Tetragonal LaCuSe from first principles

This crystal was modelled from LaAuO (P4/nmm; itself a constructed crystal) by replacing O by Se, then replacing Au by Cu.

The geometry is from r2SCAN (VASP, 500 eV cutoff) under symmetry constraints. Values from PBEsol (VASP) and the machine-learned potential PET-MAD-S 1.6 follow a separate relaxation.

Computing times, on virtual CPUs of a shared Intel Xeon server
Method | k-points | One run
r2SCAN (VASP) | 8×8×6 | 3.8 min on 4 CPUs
PBEsol (VASP) | 8×8×6 | 4.1 min on 1 CPU
MS0 (VASP) | 8×8×6 | 13 min on 2 CPUs
HSE06 (VASP) | 8×8×6 | 17 min on 16 CPUs
PET-MAD-S 1.6 | n/a | under 1 s on 1 CPU
One run is the wall time to compute the 6-atom cell from scratch, at fixed geometry with those k-points, plus any analysis of its bands, orbitals and charges, which differs between methods. HSE06 (VASP) takes its exact exchange from every second k-point along each axis.

A machine-learned potential finds that this structure, once disturbed, distorts and gains at least 69 meV per atom. The density of states is a broadened average over interpolated bands, and can be 20% or more from the value at the Fermi level itself.

{"space_group": "P4/nmm (No. 129, origin choice 1)", "abc_angstrom": [4.812, 4.812, 6.561], "angles": [90, 90, 90], "sites": [["Se", "2a", 0, 0, 0], ["La", "2c", 0.5, 0, 0.272], ["Cu", "2c", 0, 0.5, 0.2523]]}

Formation energy (eV/atom): r2SCAN gives −0.856, PBEsol gives −0.712, PET-MAD-S 1.6 gives −0.831
Volume per atom (Å³): r2SCAN gives 25.32, PBEsol gives 23.73, PET-MAD-S 1.6 gives 25.37
Density of states at E_F (states/eV per atom): r2SCAN gives 0.08, PBEsol gives 0.16

It has no band gap in r2SCAN. It has none in HSE06 either. r2SCAN in the program GPAW has no result, as it didn't converge within the allowed steps.

At 0 K, PET-MAD-S 1.6 finds it unstable, with imaginary vibration at the zone centre (down to 30i cm⁻¹).